Relaxed surfaces of TaNZr (P4/nmm)

Miller indices refer to the conventional cell with roughly a = 3.3 Å, c = 16.4 Å. A slab's termination, or an adsorbate's site, needn't be the most stable one. Unless it was free, the lattice is the bulk crystal's, which may come from another functional.

A (110) slab (16 N, 16 Ta and 16 Zr atoms), relaxed in RPBE:
48
Lattice="4.6738 0 0 0 16.0179 0 0 0 22.0107" pbc="T T F"
N 2.337 4.6 7.411
N 0 11.418 7.411
Ta 0 0.822 7.515
N 0 6.875 7.537
N 2.337 9.142 7.537
Ta 2.337 15.195 7.515
Ta 2.337 2.51 7.571
Zr 0 4.632 7.618
Zr 2.337 11.386 7.618
Ta 0 13.508 7.571
Zr 2.337 6.857 7.666
Zr 0 9.161 7.666
Ta 2.337 0.817 9.834
Ta 0 2.429 9.755
N 0 4.588 9.827
N 2.337 6.88 9.81
N 0 9.138 9.81
N 2.337 11.43 9.827
Ta 2.337 13.589 9.755
Ta 0 15.201 9.834
Zr 2.337 4.503 9.87
Zr 0 6.805 9.892
Zr 2.337 9.213 9.892
Zr 0 11.515 9.87
Zr 0 4.503 12.141
Zr 2.337 6.805 12.119
Zr 0 9.213 12.119
Zr 2.337 11.515 12.141
Ta 0 0.817 12.177
N 2.337 4.588 12.184
N 0 6.88 12.2
N 2.337 9.138 12.2
N 0 11.43 12.184
Ta 2.337 15.201 12.177
Ta 2.337 2.429 12.256
Ta 0 13.589 12.256
Zr 0 6.857 14.345
Zr 2.337 9.161 14.345
Ta 0 2.51 14.44
Zr 2.337 4.632 14.393
Zr 0 11.386 14.393
Ta 2.337 13.508 14.44
Ta 2.337 0.822 14.496
N 2.337 6.875 14.473
N 0 9.142 14.473
Ta 0 15.195 14.496
N 0 4.6 14.6
N 2.337 11.418 14.6

A (110) slab with CO added as an adsorbate (1 C, 32 N, 1 O, 32 Ta and 32 Zr atoms), relaxed in RPBE with the first 48 atoms held:
98
Lattice="9.3475 0 0 0 16.0179 0 0 0 22.0107" pbc="T T F"
N 2.337 4.6 6.161
N 7.011 4.6 6.161
N 0 11.418 6.161
N 4.674 11.418 6.161
Ta 0 0.822 6.265
Ta 4.674 0.822 6.265
Ta 2.337 2.51 6.321
Ta 7.011 2.51 6.321
N 0 6.875 6.287
N 4.674 6.875 6.287
N 2.337 9.142 6.287
N 7.011 9.142 6.287
Ta 0 13.508 6.321
Ta 4.674 13.508 6.321
Ta 2.337 15.195 6.265
Ta 7.011 15.195 6.265
Zr 0 4.632 6.368
Zr 4.674 4.632 6.368
Zr 2.337 6.857 6.416
Zr 7.011 6.857 6.416
Zr 0 9.161 6.416
Zr 4.674 9.161 6.416
Zr 2.337 11.386 6.368
Zr 7.011 11.386 6.368
Ta 0 2.429 8.505
Ta 4.674 2.429 8.505
Ta 2.337 13.589 8.505
Ta 7.011 13.589 8.505
Ta 2.337 0.817 8.584
Ta 7.011 0.817 8.584
Zr 2.337 4.503 8.62
Zr 7.011 4.503 8.62
N 0 4.588 8.577
N 4.674 4.588 8.577
Zr 0 6.805 8.642
Zr 4.674 6.805 8.642
N 2.337 6.88 8.56
N 7.011 6.88 8.56
N 0 9.138 8.56
N 4.674 9.138 8.56
Zr 2.337 9.213 8.642
Zr 7.011 9.213 8.642
N 2.337 11.43 8.577
N 7.011 11.43 8.577
Zr 0 11.515 8.62
Zr 4.674 11.515 8.62
Ta 0 15.201 8.584
Ta 4.674 15.201 8.584
Zr 0 9.203 10.843
Ta 4.674 0.775 10.927
Ta 9.345 0.914 10.883
Zr 4.674 4.521 10.874
Zr 9.347 4.498 10.884
N 2.334 4.592 10.928
N 7.013 4.593 10.926
Zr 2.334 6.795 10.86
Zr 7.014 6.799 10.86
N 0.001 6.876 10.948
N 4.672 6.88 10.943
N 2.343 9.135 10.94
N 7.007 9.14 10.943
Zr 4.677 9.211 10.856
N 4.669 11.43 10.938
N 9.346 11.44 10.949
Zr 2.339 11.504 10.873
Zr 7.006 11.51 10.877
Ta 2.363 2.446 10.959
Ta 6.981 2.44 10.984
Ta 4.667 13.601 10.993
Ta 2.325 15.208 10.973
Ta 7.014 15.206 10.984
Ta 9.322 13.589 11.202
Zr 2.352 4.62 13.138
Zr 7.002 4.64 13.134
Zr 0.002 6.842 13.084
Zr 4.67 6.85 13.087
Zr 2.358 9.122 13.077
Zr 6.99 9.128 13.079
Zr 0.042 11.281 13.15
Zr 4.662 11.383 13.132
Ta 6.883 0.915 13.238
Ta 0.01 2.514 13.229
Ta 4.678 2.552 13.174
N 2.34 6.866 13.22
N 7.011 6.871 13.22
N 4.673 9.136 13.222
N 9.342 9.058 13.238
Ta 2.201 13.453 13.225
Ta 2.446 0.965 13.25
N 0.001 4.598 13.328
N 4.68 4.637 13.346
N 2.359 11.367 13.306
N 6.978 11.386 13.303
Ta 7.132 13.435 13.292
Ta 4.649 15.124 13.253
Ta 0.063 15.631 13.366
C 0.05 13.442 13.67
O 8.506 14.21 14.646

A (110) slab with CO added as an adsorbate (1 C, 32 N, 1 O, 32 Ta and 32 Zr atoms), relaxed in RPBE with the first 48 atoms held:
98
Lattice="9.3475 0 0 0 16.0179 0 0 0 22.0107" pbc="T T F"
N 2.337 4.6 6.161
N 7.011 4.6 6.161
N 0 11.418 6.161
N 4.674 11.418 6.161
Ta 0 0.822 6.265
Ta 4.674 0.822 6.265
Ta 2.337 2.51 6.321
Ta 7.011 2.51 6.321
N 0 6.875 6.287
N 4.674 6.875 6.287
N 2.337 9.142 6.287
N 7.011 9.142 6.287
Ta 0 13.508 6.321
Ta 4.674 13.508 6.321
Ta 2.337 15.195 6.265
Ta 7.011 15.195 6.265
Zr 0 4.632 6.368
Zr 4.674 4.632 6.368
Zr 2.337 6.857 6.416
Zr 7.011 6.857 6.416
Zr 0 9.161 6.416
Zr 4.674 9.161 6.416
Zr 2.337 11.386 6.368
Zr 7.011 11.386 6.368
Ta 0 2.429 8.505
Ta 4.674 2.429 8.505
Ta 2.337 13.589 8.505
Ta 7.011 13.589 8.505
Ta 2.337 0.817 8.584
Ta 7.011 0.817 8.584
Zr 2.337 4.503 8.62
Zr 7.011 4.503 8.62
N 0 4.588 8.577
N 4.674 4.588 8.577
Zr 0 6.805 8.642
Zr 4.674 6.805 8.642
N 2.337 6.88 8.56
N 7.011 6.88 8.56
N 0 9.138 8.56
N 4.674 9.138 8.56
Zr 2.337 9.213 8.642
Zr 7.011 9.213 8.642
N 2.337 11.43 8.577
N 7.011 11.43 8.577
Zr 0 11.515 8.62
Zr 4.674 11.515 8.62
Ta 0 15.201 8.584
Ta 4.674 15.201 8.584
Ta 0.001 0.835 10.902
Ta 4.662 0.809 10.924
Zr 0 4.499 10.886
Zr 4.671 4.504 10.885
N 2.335 4.586 10.931
N 7.01 4.586 10.932
Zr 2.332 6.796 10.861
Zr 7.019 6.796 10.862
N 0.002 6.883 10.95
N 4.677 6.877 10.947
N 2.34 9.148 10.947
Zr 0.004 9.24 10.871
Zr 4.677 9.214 10.856
N 4.671 11.432 10.931
Zr 2.333 11.529 10.889
Zr 7.015 11.525 10.886
Ta 6.999 15.213 10.943
Ta 2.338 2.424 10.993
Ta 7.001 2.428 10.986
N 7.017 9.146 10.953
N 9.344 11.442 10.981
Ta 4.69 13.601 10.995
Ta 9.321 13.598 11.001
Ta 2.326 15.168 10.976
Zr 2.327 4.627 13.142
Zr 7.015 4.622 13.144
Zr 0.003 6.839 13.086
Zr 4.678 6.842 13.088
Zr 7.017 9.149 13.085
Zr 2.348 9.151 13.077
Zr 4.697 11.371 13.115
Ta 2.357 0.845 13.243
Ta 4.656 2.51 13.196
Ta 9.337 2.477 13.187
N 2.335 6.874 13.223
N 7.02 6.88 13.223
N 4.683 9.13 13.208
N 0.011 9.183 13.207
Zr 9.339 11.493 13.22
Ta 6.99 13.52 13.233
Ta 6.943 0.892 13.255
N 4.669 4.603 13.341
N 9.345 4.587 13.341
N 2.404 11.36 13.251
N 6.988 11.387 13.303
Ta 4.677 15.203 13.264
Ta 9.317 15.237 13.295
Ta 2.3 13.46 13.392
C 0.641 13.482 14.512
O 8.652 13.493 14.707

A (110) slab (32 N, 32 Ta and 32 Zr atoms), relaxed in RPBE with the first 48 atoms held:
96
Lattice="9.3475 0 0 0 16.0179 0 0 0 22.0107" pbc="T T F"
N 2.337 4.6 6.161
N 7.011 4.6 6.161
N 0 11.418 6.161
N 4.674 11.418 6.161
Ta 0 0.822 6.265
Ta 4.674 0.822 6.265
Ta 2.337 2.51 6.321
Ta 7.011 2.51 6.321
N 0 6.875 6.287
N 4.674 6.875 6.287
N 2.337 9.142 6.287
N 7.011 9.142 6.287
Ta 0 13.508 6.321
Ta 4.674 13.508 6.321
Ta 2.337 15.195 6.265
Ta 7.011 15.195 6.265
Zr 0 4.632 6.368
Zr 4.674 4.632 6.368
Zr 2.337 6.857 6.416
Zr 7.011 6.857 6.416
Zr 0 9.161 6.416
Zr 4.674 9.161 6.416
Zr 2.337 11.386 6.368
Zr 7.011 11.386 6.368
Ta 0 2.429 8.505
Ta 4.674 2.429 8.505
Ta 2.337 13.589 8.505
Ta 7.011 13.589 8.505
Ta 2.337 0.817 8.584
Ta 7.011 0.817 8.584
Zr 2.337 4.503 8.62
Zr 7.011 4.503 8.62
N 0 4.588 8.577
N 4.674 4.588 8.577
Zr 0 6.805 8.642
Zr 4.674 6.805 8.642
N 2.337 6.88 8.56
N 7.011 6.88 8.56
N 0 9.138 8.56
N 4.674 9.138 8.56
Zr 2.337 9.213 8.642
Zr 7.011 9.213 8.642
N 2.337 11.43 8.577
N 7.011 11.43 8.577
Zr 0 11.515 8.62
Zr 4.674 11.515 8.62
Ta 0 15.201 8.584
Ta 4.674 15.201 8.584
Ta 0 0.815 10.92
Ta 4.674 0.808 10.92
Zr 0 4.507 10.886
Zr 4.674 4.508 10.887
N 2.337 4.585 10.932
N 7.01 4.586 10.933
Zr 2.337 6.8 10.864
Zr 7.011 6.8 10.864
Zr 0 9.216 10.865
Zr 4.674 9.216 10.864
N 0 11.431 10.934
N 4.673 11.431 10.933
Zr 2.336 11.509 10.887
Zr 7.012 11.51 10.887
Ta 2.336 15.207 10.921
Ta 7.011 15.205 10.92
Ta 2.339 2.428 11.016
Ta 7.009 2.428 11.015
N 0 6.882 10.951
N 4.674 6.882 10.952
N 2.337 9.136 10.952
N 7.011 9.136 10.952
Ta 0.001 13.59 11.013
Ta 4.673 13.588 11.019
Zr 2.335 4.633 13.139
Zr 7.013 4.634 13.139
Zr 0.001 6.857 13.092
Zr 4.673 6.856 13.092
Zr 2.337 9.16 13.092
Zr 7.012 9.16 13.093
Zr 0 11.384 13.139
Zr 4.675 11.381 13.14
Ta 0.001 2.507 13.181
Ta 4.673 2.508 13.176
N 2.337 6.876 13.222
N 7.011 6.876 13.221
N -0.001 9.141 13.22
N 4.673 9.139 13.22
Ta 2.342 13.508 13.178
Ta 7.006 13.51 13.18
Ta 0 15.202 13.25
Ta 2.337 0.809 13.256
Ta 7.012 0.811 13.253
N 4.674 4.593 13.349
N 2.336 11.422 13.348
N 7.01 11.423 13.35
Ta 4.674 15.212 13.258
N 0 4.595 13.35
